Relaxed surfaces of TaMn2Fe6 (R-3)

Miller indices refer to the conventional cell with roughly a = 7.2 Å, c = 7.6 Å. A slab's termination, or an adsorbate's site, needn't be the most stable one. Unless it was free, the lattice is the bulk crystal's, which may come from another functional.

A (2-1-13) slab (30 Fe, 10 Mn and 5 Ta atoms, net moment 108.2 μB), relaxed in r2SCAN:
45
Lattice="4.8982 0 0 -0.3966 11.2949 0 0 0 23.4781" pbc="T T F"
Mn 2.763 1.286 7.284
Mn 0.978 5.082 7.352
Ta 4.163 8.854 7.508
Fe 0.497 2.521 7.582
Fe 3.313 3.917 7.722
Fe 3.684 6.393 7.665
Fe 1.946 10.063 7.7
Fe 0.214 0.037 7.77
Fe 1.548 7.646 7.779
Fe 1.847 3.177 9.518
Ta 4.091 1.916 9.606
Mn 2.291 5.681 9.58
Fe 0.098 6.936 9.621
Fe 1.517 0.666 9.718
Fe 4.644 4.5 9.671
Fe 2.866 8.255 9.741
Mn 0.551 9.437 9.693
Fe 3.234 10.692 9.655
Fe 3.189 3.794 11.627
Fe 0.089 0.032 11.675
Mn 0.593 2.583 11.717
Ta 3.708 6.331 11.739
Fe 1.438 7.572 11.685
Fe 2.826 1.335 11.803
Fe 1.081 5.089 11.794
Mn 1.926 10.079 11.761
Fe 4.228 8.867 11.851
Fe 4.551 4.406 13.738
Fe 1.398 0.701 13.76
Fe 4.183 1.969 13.823
Mn 1.968 3.225 13.785
Fe 2.773 8.162 13.807
Fe 2.421 5.726 13.857
Mn 0.228 6.981 13.898
Ta 3.326 10.745 13.872
Fe 0.672 9.485 13.96
Fe 2.701 1.329 15.708
Fe 0.97 5.016 15.699
Fe 0.572 2.598 15.778
Fe 3.733 6.268 15.813
Fe 4.104 8.744 15.756
Fe 2.021 10.14 15.896
Ta 3.254 3.808 15.97
Mn 1.541 7.579 16.127
Mn 0.153 0.08 16.194

A (10-10) slab (30 Fe, 10 Mn and 5 Ta atoms, net moment 108.2 μB), relaxed in r2SCAN:
45
Lattice="7.2021 0 0 0 7.7667 0 0 0 23.2456" pbc="T T F"
Ta 7.19 5.178 7.422
Fe 4.796 1.624 7.485
Mn -0.001 2.617 7.487
Fe 4.772 6.73 7.519
Mn 0.037 7.736 7.486
Fe 2.438 1.002 7.561
Fe 2.422 3.574 7.575
Fe 4.81 4.164 7.579
Fe 2.357 6.136 7.553
Fe 6.002 0.965 9.491
Fe 1.207 1.652 9.521
Fe 1.191 4.259 9.516
Mn 3.596 5.153 9.532
Fe 6.026 6.098 9.531
Mn 3.624 2.607 9.583
Fe 5.998 3.535 9.57
Fe 1.198 6.823 9.574
Ta 3.606 7.76 9.556
Fe 2.404 0.96 11.639
Fe 4.815 1.61 11.638
Ta 0 2.589 11.623
Fe 2.387 3.568 11.608
Fe 4.798 4.217 11.606
Mn 0.014 5.192 11.642
Fe 2.381 6.148 11.621
Fe 4.821 6.797 11.625
Mn 7.188 7.752 11.603
Mn 3.606 0.025 13.714
Fe 6.012 0.919 13.73
Fe 1.204 1.642 13.676
Mn 3.578 2.57 13.662
Fe 5.995 3.525 13.724
Ta 3.596 5.185 13.689
Fe 6.004 6.122 13.671
Fe 1.176 6.847 13.715
Fe 1.2 4.213 13.754
Fe 2.392 1.014 15.667
Fe 4.78 1.603 15.671
Fe 4.764 4.176 15.685
Fe 2.43 6.214 15.727
Fe 4.845 6.809 15.692
Ta 0.012 0 15.823
Mn 0.001 2.561 15.758
Fe 2.406 3.553 15.761
Mn 7.165 5.209 15.76

A (10-11) slab (18 Fe, 6 Mn and 3 Ta atoms, net moment 65.1 μB), relaxed in r2SCAN with the first 11 atoms held:
27
Lattice="4.8982 0 0 -0.3966 4.8821 0 0 0 28.9051" pbc="T T F"
Mn 0.984 1.067 11.729
Fe 2.838 4.871 12.313
Fe 0.077 3.603 12.738
Mn 2.328 2.525 13.322
Fe 4.625 1.459 13.928
Fe 1.836 0.227 14.344
Ta 3.708 4.022 14.957
Fe 1.079 2.935 15.57
Fe 3.189 1.703 15.986
Mn 0.587 0.637 16.592
Fe 2.442 4.441 17.176
Fe 3.563 0.557 7.615
Fe 0.499 4.342 7.974
Mn 2.66 2.956 8.327
Fe 0.158 1.955 9.029
Fe 2.263 0.713 9.543
Ta 4.091 4.449 10.084
Fe 1.493 3.363 10.7
Fe 3.604 2.145 11.143
Fe 4.547 3.166 17.624
Mn 1.959 2.115 18.174
Fe 4.185 0.985 18.776
Fe 0.992 4.659 19.171
Ta 3.213 3.59 19.932
Fe 0.605 2.446 20.313
Fe 2.745 1.159 20.706
Mn 0.37 0.139 21.489

A (01-12) slab (24 Fe, 8 Mn and 4 Ta atoms, net moment 86.2 μB), relaxed in r2SCAN:
36
Lattice="4.8982 0 0 0 7.2021 0 0 0 27.5438" pbc="T T F"
Mn 1.418 7.082 7.645
Fe 3.825 5.987 7.673
Fe 4.119 1.12 8.212
Fe 1.963 2.325 8.652
Ta 4.548 3.605 8.755
Fe 2.279 4.772 9.142
Fe 0.171 6 9.675
Mn 2.7 7.152 9.9
Fe 0.517 1.183 10.264
Fe 3.276 2.411 10.719
Mn 0.994 3.602 11.001
Fe 3.607 4.788 11.326
Fe 1.496 5.977 11.868
Ta 4.105 7.196 12.136
Fe 1.847 1.211 12.421
Fe 4.635 2.406 12.928
Mn 2.329 3.602 13.19
Fe 0.076 4.788 13.492
Fe 2.84 6.015 14.052
Mn 0.586 7.201 14.353
Fe 3.179 1.195 14.616
Fe 1.068 2.39 15.123
Ta 3.709 3.607 15.407
Fe 1.419 4.826 15.676
Fe 4.206 6.016 16.218
Mn 1.922 7.201 16.542
Fe 4.537 1.19 16.825
Fe 2.398 2.418 17.28
Mn 0.216 3.651 17.644
Fe 2.744 4.803 17.869
Fe 0.636 6.031 18.402
Ta 3.265 7.199 18.789
Fe 0.953 1.276 18.892
Fe 3.694 2.481 19.331
Mn 1.497 3.721 19.899
Fe 3.989 4.816 19.87

A (11-20) slab (18 Fe, 6 Mn and 3 Ta atoms, net moment 66.1 μB), relaxed in r2SCAN with the first 9 atoms held:
27
Lattice="4.8982 0 0 -0.7932 6.5932 0 0 0 24.5134" pbc="T T F"
Fe 3.631 1.92 11.051
Fe 0.123 4.104 11.057
Fe 1.476 6.311 11.076
Fe 2.232 3.579 12.247
Fe 0.87 1.377 12.273
Fe 3.585 5.786 12.266
Mn 3.122 1.08 13.462
Ta -0.397 3.297 13.462
Mn 0.984 5.513 13.462
Fe 0.355 0.742 7.527
Fe 1.849 2.888 7.541
Fe 3.189 5.051 7.509
Fe 2.659 0.338 8.558
Fe 4.013 2.562 8.628
Fe 0.506 4.694 8.605
Mn 1.357 2.178 9.878
Mn 2.7 4.365 9.87
Ta 4.095 6.575 9.857
Fe 3.251 5.233 14.642
Fe 0.507 0.789 14.717
Fe 1.893 3.009 14.712
Fe 2.649 0.262 15.896
Fe 3.977 2.443 15.899
Fe 0.445 4.641 15.856
Ta 0.204 0.008 16.987
Mn 2.745 4.526 17.006
Mn 1.412 2.287 17.076

A (02-21) slab (24 Fe, 8 Mn and 4 Ta atoms, net moment 86.5 μB), relaxed in r2SCAN:
36
Lattice="6.6408 0 0 -2.7354 6.0512 0 0 0 26.2336" pbc="T T F"
Fe 2.582 3.845 7.694
Mn -2.149 5.618 7.81
Fe 2.767 1.075 8.337
Fe 4.62 2.735 8.481
Ta 0.07 4.288 8.713
Fe 2.109 5.845 9.099
Fe -0.003 1.499 9.393
Mn 2.014 2.992 9.843
Fe 4.054 4.485 10.095
Fe 2.009 0.117 10.329
Mn 4.021 1.656 10.694
Fe -0.559 3.24 11.037
Fe 1.254 4.912 11.335
Ta 6.057 0.372 11.669
Fe 1.46 1.906 12.025
Fe 3.293 3.571 12.271
Mn -1.283 5.118 12.64
Fe 3.477 0.594 13.007
Fe 5.314 2.304 13.226
Mn 0.698 3.832 13.594
Fe 2.762 5.378 13.962
Fe 0.69 0.992 14.208
Ta 2.734 2.526 14.564
Fe 4.802 4.037 14.899
Fe -0.026 5.71 15.197
Mn 4.77 1.242 15.54
Fe 0.141 2.781 15.904
Fe 2.002 4.465 16.138
Mn -2.599 5.957 16.39
Fe 2.153 1.399 16.841
Fe 3.947 3.104 17.134
Ta -0.655 4.662 17.52
Fe 4.171 0.163 17.752
Fe -0.616 1.823 17.897
Mn 1.564 3.332 18.424
Fe 3.474 5.105 18.539

A (22-43) slab (42 Fe, 14 Mn and 7 Ta atoms, net moment 155.2 μB), relaxed in r2SCAN:
63
Lattice="6.6408 0 0 2.7354 11.8472 0 0 0 23.9042" pbc="T T F"
Mn 4.739 5.923 7.373
Mn 3.405 9.845 7.359
Fe 6.189 8.592 7.526
Fe 2.104 0.694 7.586
Fe 7.518 4.664 7.639
Ta 6.014 2.052 7.684
Fe 3.499 3.369 7.704
Fe 2.206 7.276 7.666
Fe 7.579 11.241 7.673
Fe 4.041 1.346 8.942
Fe 8.106 9.214 8.936
Fe 0.17 0.042 8.986
Mn 1.44 2.65 9.001
Fe 5.53 4.074 9.006
Fe 2.775 5.299 8.974
Mn 6.71 6.623 9.009
Fe 4.261 7.927 8.981
Ta 5.462 10.538 8.975
Fe 6.058 1.975 10.417
Fe 3.437 9.891 10.423
Fe 2.183 0.742 10.509
Mn 3.455 3.325 10.459
Fe 7.535 4.658 10.512
Fe 4.747 5.958 10.462
Ta 2.154 7.282 10.498
Mn 7.507 11.223 10.459
Fe 6.217 8.615 10.554
Mn 0.115 0.018 11.927
Fe 1.418 2.648 11.874
Fe 6.723 6.622 11.922
Fe 5.431 10.531 11.894
Fe 4.219 1.363 11.982
Ta 5.471 3.993 11.952
Fe 2.882 5.337 12.031
Mn 4.186 7.967 11.977
Fe 8.245 9.301 12.011
Ta 2.147 0.703 13.406
Fe 6.195 2.027 13.442
Fe 3.406 3.327 13.392
Mn 7.486 4.66 13.445
Fe 2.118 7.243 13.395
Mn 6.17 8.609 13.445
Fe 7.46 11.217 13.35
Fe 4.883 6.01 13.488
Fe 3.599 9.941 13.481
Fe 0.039 0.058 14.923
Mn 4.231 1.362 14.895
Fe 1.525 2.686 14.93
Fe 5.412 3.911 14.898
Mn 2.86 5.335 14.903
Fe 4.131 7.943 14.918
Ta 8.215 9.294 14.929
Fe 6.901 6.639 14.962
Fe 5.571 10.619 14.969
Fe 2.094 0.709 16.238
Fe 7.443 4.616 16.2
Ta 4.928 5.933 16.22
Fe 6.098 8.591 16.231
Fe 3.423 3.321 16.266
Fe 2.196 7.291 16.318
Fe 7.488 11.24 16.378
Mn 6.203 2.062 16.531
Mn 3.631 9.987 16.546

A (0001) slab (30 Fe, 10 Mn and 5 Ta atoms, net moment 107.3 μB), relaxed in r2SCAN with the first 15 atoms held:
45
Lattice="7.2021 0 0 3.601 6.2372 0 0 0 26.9068" pbc="T T F"
Fe 2.411 0.011 11.69
Fe 5.987 2.083 11.69
Fe 2.405 4.143 11.69
Mn 3.601 2.079 12.628
Mn 0 0 12.672
Ta 7.202 4.158 12.65
Fe 8.392 2.068 13.61
Fe 4.797 4.173 13.61
Fe 8.417 6.233 13.61
Fe 2.386 0.004 14.279
Fe 6.006 2.064 14.279
Fe 2.411 4.169 14.279
Mn 0 0 15.217
Ta 3.601 2.079 15.239
Mn 7.202 4.158 15.261
Mn 0 0 7.391
Mn 7.202 4.158 7.433
Ta 3.601 2.079 7.69
Fe 8.395 2.092 8.591
Fe 4.816 4.159 8.591
Fe 8.395 6.224 8.591
Fe 6.011 2.099 9.096
Fe 9.581 4.156 9.096
Fe 6.014 6.219 9.096
Ta 0 0 10.048
Mn 7.202 4.158 10.004
Mn 3.601 2.079 10.059
Fe 4.79 0.024 11.028
Fe 1.227 2.078 11.028
Fe 4.787 4.136 11.028
Fe 8.395 2.082 16.129
Fe 4.808 4.163 16.129
Fe 8.404 6.229 16.129
Fe 5.998 2.122 16.845
Fe 9.567 4.134 16.845
Fe 6.041 6.218 16.845
Ta 0 0 17.865
Mn 7.202 4.158 17.94
Mn 3.601 2.079 17.978
Fe 4.812 0.001 18.55
Fe 1.196 2.069 18.55
Fe 4.795 4.167 18.55
Fe 2.46 0.021 19.26
Fe 5.954 2.12 19.26
Fe 2.389 4.097 19.26

A (11-23) slab (30 Fe, 10 Mn and 5 Ta atoms, net moment 110 μB), relaxed in r2SCAN:
45
Lattice="4.8982 0 0 0.3966 11.2949 0 0 0 24.5644" pbc="T T F"
Fe 1.974 1.355 7.587
Fe 3.824 5.055 7.64
Fe 0.72 8.868 7.607
Mn 1.416 6.204 7.942
Mn 3.185 10.018 7.902
Ta 4.524 2.428 8.108
Fe 2.283 3.496 8.725
Fe 4.068 7.278 8.715
Fe 0.951 11.053 8.733
Fe 3.253 0.765 9.569
Fe 0.168 4.519 9.558
Fe 1.918 8.267 9.551
Mn 2.736 5.602 10.106
Ta 4.511 9.371 10.147
Mn 0.994 1.839 10.182
Fe 3.605 2.885 10.822
Fe 0.493 6.654 10.806
Fe 2.252 10.438 10.829
Fe 4.644 0.134 11.672
Fe 1.503 3.87 11.667
Fe 3.25 7.664 11.672
Mn 2.334 1.206 12.27
Ta 4.105 4.964 12.282
Mn 0.977 8.723 12.295
Fe 4.96 2.264 12.892
Fe 1.809 6.058 12.897
Fe 3.566 9.794 12.892
Fe 4.605 7.044 13.743
Fe 1.456 10.785 13.736
Fe 2.819 3.274 13.759
Ta 3.699 0.557 14.417
Mn 2.318 8.09 14.382
Mn 0.575 4.326 14.458
Fe 1.394 1.661 15.013
Fe 3.143 5.409 15.007
Fe 4.957 9.163 14.995
Fe 4.142 2.651 15.849
Fe 1.029 6.432 15.839
Fe 2.757 10.17 15.831
Ta 3.686 7.5 16.456
Mn 1.896 3.724 16.622
Mn 0.524 11.205 16.662
Fe 4.386 4.874 16.924
Fe 2.592 1.06 16.958
Fe 1.338 8.574 16.977

A (21-31) slab (30 Fe, 10 Mn and 5 Ta atoms, net moment 109 μB), relaxed in r2SCAN with the first 17 atoms held:
45
Lattice="4.8982 0 0 -1.1897 10.525 0 0 0 25.892" pbc="T T F"
Ta 4.502 1.866 10.916
Fe -0.67 9.642 11.188
Fe 0.077 6.664 11.397
Mn 0.984 3.948 11.675
Fe 1.873 1.185 11.962
Fe 1.439 8.742 12.127
Mn 2.328 5.978 12.414
Fe 3.235 3.262 12.691
Fe 3.982 0.284 12.9
Ta 3.708 8.061 13.172
Fe -0.273 5.312 13.444
Fe 0.474 2.334 13.653
Mn 0.19 10.144 13.93
Fe 1.079 7.38 14.217
Fe 1.836 4.412 14.382
Mn 2.725 1.648 14.669
Fe 2.442 9.458 14.947
Fe 1.126 9.756 7.667
Mn 2.568 4.12 7.83
Fe 1.903 6.962 7.827
Fe 3.598 1.408 8.219
Fe 3.295 9.005 8.424
Ta 4.196 6.162 8.625
Fe 0.088 3.482 8.943
Fe 0.882 0.53 9.137
Mn 0.589 8.23 9.474
Fe 1.5 5.503 9.709
Fe 2.259 2.587 9.856
Mn 1.91 10.313 10.139
Fe 2.874 7.578 10.426
Fe 3.608 4.647 10.637
Fe 3.158 6.501 15.223
Ta 4.102 3.745 15.417
Fe 0.122 0.952 15.704
Fe -0.326 8.522 15.902
Mn 0.628 5.818 16.121
Fe 1.472 3.04 16.431
Fe 2.289 0.061 16.698
Mn 1.838 7.95 17.093
Fe 2.794 5.085 17.225
Fe 3.66 2.097 17.378
Ta 3.561 9.941 17.598
Fe -0.718 7.079 17.74
Fe 0.114 4.2 17.99
Mn 1.196 1.648 18.475

A (5-1-43) slab (54 Fe, 18 Mn and 9 Ta atoms, net moment 198.7 μB), relaxed in r2SCAN:
81
Lattice="4.8982 0 0 1.9829 19.7078 0 0 0 24.6522" pbc="T T F"
Mn 1.238 2.277 7.471
Fe 2.779 4.398 7.541
Mn 4.19 15.35 7.515
Fe 4.304 6.328 7.621
Fe 1.876 10.893 7.566
Fe 5.789 17.427 7.605
Fe 2.313 19.42 7.615
Ta 5.166 8.87 7.7
Fe 3.221 12.895 7.71
Mn 2.762 0.263 8.523
Mn 1.836 6.775 8.466
Ta 5.698 13.336 8.613
Fe 3.946 2.55 8.718
Fe 0.552 4.538 8.738
Fe 2.956 9.076 8.803
Fe 4.403 11.089 8.827
Fe 2.018 15.56 8.786
Fe 3.499 17.614 8.762
Fe 0.491 0.676 9.765
Fe 4.451 7.221 9.825
Fe 1.878 2.733 9.909
Mn 3.139 5.045 9.897
Fe 3.459 13.79 9.918
Ta 6.094 18.147 9.948
Fe 5.787 9.319 9.987
Mn 2.142 11.571 9.997
Fe 4.838 15.846 9.992
Fe 0.879 5.396 11.032
Fe 3.227 0.889 11.123
Ta 4.494 3.163 11.105
Fe 2.284 7.449 11.084
Fe 4.777 11.982 11.119
Fe 3.814 18.56 11.067
Mn 3.514 9.76 11.205
Fe 6.204 14.037 11.156
Mn 2.582 16.286 11.19
Mn 0.973 1.305 12.277
Fe 2.231 3.584 12.262
Fe 3.652 5.647 12.336
Ta 4.898 7.896 12.326
Fe 1.246 10.145 12.316
Fe 5.173 16.715 12.281
Fe 2.667 12.208 12.39
Mn 3.925 14.487 12.375
Fe 6.606 18.785 12.371
Mn 1.384 6.031 13.447
Fe 3.592 1.755 13.497
Fe 5.019 3.809 13.533
Ta 5.302 12.628 13.547
Fe 1.671 14.903 13.529
Mn 4.299 19.213 13.462
Fe 2.614 8.342 13.568
Fe 4.019 10.395 13.62
Fe 3.067 16.94 13.585
Fe 1.439 2.001 14.734
Mn 2.756 4.221 14.655
Fe 4.01 6.472 14.666
Fe 3.02 13.058 14.743
Ta 5.686 17.353 14.704
Fe 2.044 19.653 14.66
Fe 5.345 8.57 14.827
Mn 1.76 10.747 14.755
Fe 4.407 15.116 14.887
Fe 0.495 4.702 15.825
Fe 1.942 6.716 15.849
Fe 2.88 0.232 15.866
Fe 4.346 11.254 15.914
Fe 5.851 13.241 15.934
Fe 3.382 17.885 15.89
Ta 4.098 2.456 16.039
Mn 2.136 15.529 16.13
Mn 3.062 9.017 16.186
Fe 1.677 2.897 16.942
Ta 4.63 6.922 16.953
Fe 5.492 9.464 17.031
Fe 4.568 16.08 17.037
Fe 5.99 18.072 17.047
Mn 0.709 0.442 17.138
Fe 3.022 4.898 17.086
Fe 2.12 11.394 17.111
Mn 3.66 13.514 17.182

A (5-4-13) slab (54 Fe, 18 Mn and 9 Ta atoms, net moment 198.1 μB), relaxed in r2SCAN:
81
Lattice="6.6408 0 0 -2.1503 14.5364 0 0 0 24.6437" pbc="T T F"
Mn 3.902 3.298 7.476
Fe 1.327 6.266 7.533
Mn 2.458 13.028 7.505
Fe 2.106 1.414 7.581
Fe 0.595 11.18 7.596
Fe -1.809 14.316 7.613
Fe -0.447 4.62 7.68
Ta 3.172 8.105 7.68
Fe -1.115 9.365 7.678
Mn 4.658 11.771 8.506
Ta 6.132 2.086 8.552
Mn 5.421 6.951 8.578
Fe 1.571 3.668 8.718
Fe 3.331 5.439 8.721
Fe 4.073 0.587 8.778
Fe 0.835 8.475 8.794
Fe 2.609 10.252 8.755
Fe 0.121 13.398 8.778
Fe 5.348 4.261 9.833
Fe 3.935 13.937 9.812
Mn 0.692 5.85 9.911
Fe 4.613 9.098 9.886
Ta -0.002 10.706 9.943
Fe 2.086 12.287 9.936
Mn 1.431 1.018 9.96
Fe 3.505 2.581 9.959
Fe 2.785 7.449 9.982
Fe 5.533 1.522 11.122
Fe 0.69 3.215 11.058
Ta 2.74 4.783 11.134
Fe 4.812 6.359 11.116
Fe -0.013 8.018 11.086
Fe 4.066 11.178 11.132
Fe -0.725 12.915 11.067
Mn 1.297 14.486 11.147
Mn 2.027 9.609 11.189
Fe 0.878 0.413 12.348
Fe 2.706 2.115 12.263
Mn 4.769 3.685 12.298
Fe 1.997 6.977 12.289
Mn 4.022 8.541 12.345
Fe 1.272 11.813 12.296
Ta 3.32 13.381 12.322
Fe 0.153 5.249 12.354
Fe -0.555 10.111 12.381
Fe 4.725 1.048 13.512
Mn 0.123 2.617 13.454
Fe 3.979 5.867 13.528
Ta -0.589 7.443 13.509
Fe 3.258 10.704 13.522
Mn -1.297 12.276 13.496
Fe 2.164 4.207 13.558
Fe 1.46 9.011 13.586
Fe 0.725 13.847 13.576
Ta 2.153 1.52 14.701
Fe -0.635 4.777 14.662
Mn 1.458 6.376 14.732
Fe -1.354 9.644 14.685
Mn 0.72 11.208 14.684
Fe -2.086 14.475 14.708
Fe 4.178 3.127 14.758
Fe 3.443 7.965 14.81
Fe 2.706 12.825 14.831
Fe 1.315 3.751 15.849
Fe 6.183 1.974 15.889
Fe 5.46 6.786 15.923
Fe 0.58 8.557 15.926
Fe 4.718 11.638 15.866
Fe -0.121 13.364 15.866
Mn 4.133 0.454 16.138
Mn 3.37 5.274 16.065
Ta 2.659 10.139 16.091
Fe 1.555 1.046 17.048
Fe 3.265 2.861 16.966
Ta 5.619 4.12 16.963
Fe 2.598 7.606 16.964
Fe 1.809 12.446 17.031
Fe 0.823 5.96 17.111
Fe 0.045 10.812 17.063
Mn 4.183 13.734 17.139
Mn 4.889 8.928 17.168

A (3-1-21) slab (60 Fe, 20 Mn and 10 Ta atoms, net moment 219.9 μB), relaxed in r2SCAN:
90
Lattice="4.8982 0 0 -2.5187 21.0501 0 0 0 26.179" pbc="T T F"
Ta 2.209 20.949 7.76
Fe 1.401 6.077 7.918
Mn -0.798 18.992 7.913
Fe 1.324 2.094 8.022
Fe 2.454 16.866 7.977
Mn 2.409 8.616 8.08
Fe 2.4 12.31 8.164
Fe -1.035 14.513 8.513
Fe 2.772 4.083 8.566
Fe -0.769 10.502 8.68
Fe 2.496 0.137 8.843
Mn 3.847 6.455 8.852
Mn 0.09 16.833 9.008
Fe 3.991 2.017 9.277
Fe 0.244 12.585 9.334
Fe 1.531 19.009 9.253
Fe 0.329 8.493 9.496
Ta 0.367 4.269 9.609
Ta 1.575 14.755 9.592
Fe 1.735 10.567 9.776
Fe 0.444 0.062 10.043
Fe 1.679 6.483 10.173
Fe 2.822 16.965 10.229
Mn 1.753 2.241 10.531
Fe 3.098 8.53 10.612
Mn 2.936 12.764 10.559
Fe -0.623 19.021 10.611
Fe 3.032 4.446 10.956
Fe -0.667 14.958 10.958
Mn -0.509 10.734 11.193
Mn 3.092 0.198 11.311
Fe -0.471 6.425 11.469
Fe 0.708 16.942 11.489
Fe 4.355 2.395 11.716
Fe 0.671 12.928 11.749
Ta 0.837 8.656 11.938
Ta 1.973 19.149 11.901
Fe 0.903 4.392 12.231
Fe 2.099 14.917 12.246
Fe 2.093 10.882 12.368
Fe 0.815 0.34 12.454
Mn 2.179 6.575 12.715
Mn -1.525 17.101 12.706
Fe 2.234 2.312 13.027
Fe -1.44 12.837 13.03
Fe -0.286 19.336 13.149
Fe 3.457 8.811 13.152
Mn 3.512 4.548 13.464
Mn -0.2 15.072 13.473
Fe -0.022 10.784 13.725
Fe 3.598 0.242 13.811
Fe -0.11 6.732 13.948
Fe 1.074 17.256 13.933
Ta -0.044 2.467 14.242
Ta 1.2 13.025 14.278
Fe 2.501 19.245 14.43
Fe 1.337 8.729 14.463
Fe 1.264 4.698 14.71
Fe 2.464 15.232 14.69
Mn 2.599 10.925 14.868
Mn 1.303 0.389 14.986
Fe 2.659 6.678 15.223
Fe -1.058 17.216 15.221
Fe 2.593 2.593 15.567
Mn -0.96 8.882 15.648
Fe -1.103 13.153 15.568
Mn 0.237 19.41 15.62
Fe 0.351 15.209 15.95
Fe 4.013 4.641 16.006
Fe 0.349 11.062 16.136
Fe 3.956 0.557 16.403
Ta 0.426 6.855 16.57
Ta 1.598 17.419 16.587
Fe 0.464 2.631 16.683
Fe -1.97 19.589 16.845
Fe 1.7 9.107 16.902
Fe 1.641 13.165 16.926
Mn -1.816 15.34 17.171
Mn 1.844 4.668 17.327
Fe 3.195 10.986 17.336
Fe 1.562 0.621 17.499
Fe 2.919 7.04 17.613
Fe -0.69 17.661 17.666
Fe 0.772 19.864 18.015
Mn 3.283 2.507 18.099
Fe -0.531 9.029 18.157
Fe 0.718 15.308 18.202
Fe 4.29 5.047 18.261
Mn -0.928 13.182 18.266
Ta 0.963 11.224 18.419

A (12-32) slab (36 Fe, 12 Mn and 6 Ta atoms, net moment 131.2 μB), relaxed in r2SCAN with the first 20 atoms held:
54
Lattice="6.6408 0 0 -0.585 8.6902 0 0 0 26.8278" pbc="T T F"
Mn 0.866 6.358 11.317
Fe 3.414 5.033 11.48
Fe 6.21 3.793 11.816
Ta 2.15 2.459 11.977
Fe 4.731 1.124 12.139
Fe 0.302 8.575 12.474
Mn 2.85 7.249 12.638
Fe 5.437 5.915 12.833
Fe 1.599 4.708 13.137
Mn 4.186 3.373 13.332
Fe 0.093 2.048 13.496
Fe 2.89 0.808 13.831
Ta 4.886 8.164 13.993
Fe 0.826 6.83 14.154
Fe 3.622 5.59 14.489
Mn 6.17 4.265 14.653
Fe 2.116 2.931 14.848
Fe 4.92 1.723 15.152
Mn 0.866 0.389 15.347
Fe 2.828 7.754 15.511
Fe 4.263 2.134 7.681
Fe 0.137 0.994 7.949
Ta 2.162 8.45 8.123
Fe 4.826 7.152 8.237
Mn 3.344 4.519 8.438
Fe 0.895 5.882 8.554
Fe 6.176 3.248 8.788
Fe 2.187 2.046 9.056
Mn 4.767 0.585 9.342
Fe 0.151 8.02 9.504
Fe 2.898 6.753 9.766
Ta 5.439 5.429 9.962
Fe 1.455 4.15 10.155
Fe 4.218 2.87 10.384
Mn 0.134 1.547 10.616
Fe 2.723 0.216 10.833
Fe 4.927 7.697 11.137
Fe 5.611 6.505 15.803
Ta 1.572 5.186 15.984
Fe 4.158 3.826 16.186
Fe 0.265 2.591 16.532
Mn 2.864 1.313 16.654
Fe 4.813 8.593 16.896
Fe 0.954 7.418 17.156
Mn 3.651 6.094 17.34
Fe 6.099 4.819 17.544
Fe 2.336 3.542 17.825
Fe 0.776 0.837 18.115
Ta 4.841 2.085 18.092
Fe 2.842 8.253 18.423
Fe 1.528 5.665 18.736
Mn 5.624 7.068 18.823
Fe 4.281 4.403 19.08
Mn 0.262 3.28 19.393

A (3-2-12) slab (36 Fe, 12 Mn and 6 Ta atoms, net moment 130.8 μB), relaxed in r2SCAN with the first 21 atoms held:
54
Lattice="6.6408 0 0 0.585 8.6902 0 0 0 26.6736" pbc="T T F"
Mn 2.036 5.054 11.007
Fe 6.607 3.482 11.163
Fe 4.793 1.824 11.48
Ta 2.735 0.263 11.667
Fe 1.263 7.392 11.854
Fe 6.09 5.734 12.171
Mn 4.02 4.162 12.327
Fe 1.996 2.599 12.505
Fe 0.154 0.911 12.844
Mn 5.356 8.038 13.022
Fe 3.286 6.466 13.178
Fe 1.472 4.809 13.496
Ta 6.056 3.247 13.682
Fe 3.999 1.686 13.869
Fe 2.184 0.028 14.186
Mn 0.699 7.147 14.342
Fe 5.316 5.583 14.52
Fe 3.475 3.896 14.859
Mn 1.451 2.332 15.037
Fe 6.022 0.761 15.193
Fe 4.793 7.793 15.511
Fe 5.504 4.461 7.683
Ta 3.273 2.971 7.802
Fe 1.338 1.236 7.936
Mn 4.457 6.945 8.169
Fe 6.748 8.341 8.303
Fe 2.641 5.233 8.593
Mn 5.438 2.082 8.882
Fe 0.855 3.556 8.878
Fe 3.362 0.551 9.189
Ta 6.682 5.979 9.521
Fe 2.154 7.552 9.461
Fe 4.632 4.382 9.859
Fe 2.8 2.732 10.168
Mn 0.684 1.167 10.35
Fe 5.922 8.285 10.489
Fe 4.085 6.608 10.804
Ta 2.743 6.22 15.683
Fe 0.66 4.671 15.899
Fe 5.469 3.051 16.232
Mn 3.472 1.423 16.312
Fe 1.95 8.608 16.516
Fe 6.774 6.906 16.931
Fe 2.628 3.693 17.154
Mn 4.741 5.335 17.18
Fe 0.794 2.063 17.452
Ta 5.394 0.604 17.84
Fe 3.904 7.782 17.796
Fe 2.286 5.96 18.126
Mn 6.886 4.379 18.429
Fe 4.553 3.032 18.474
Fe 2.772 1.4 18.729
Mn 1.506 8.224 19.045
Fe 5.759 6.833 19.053
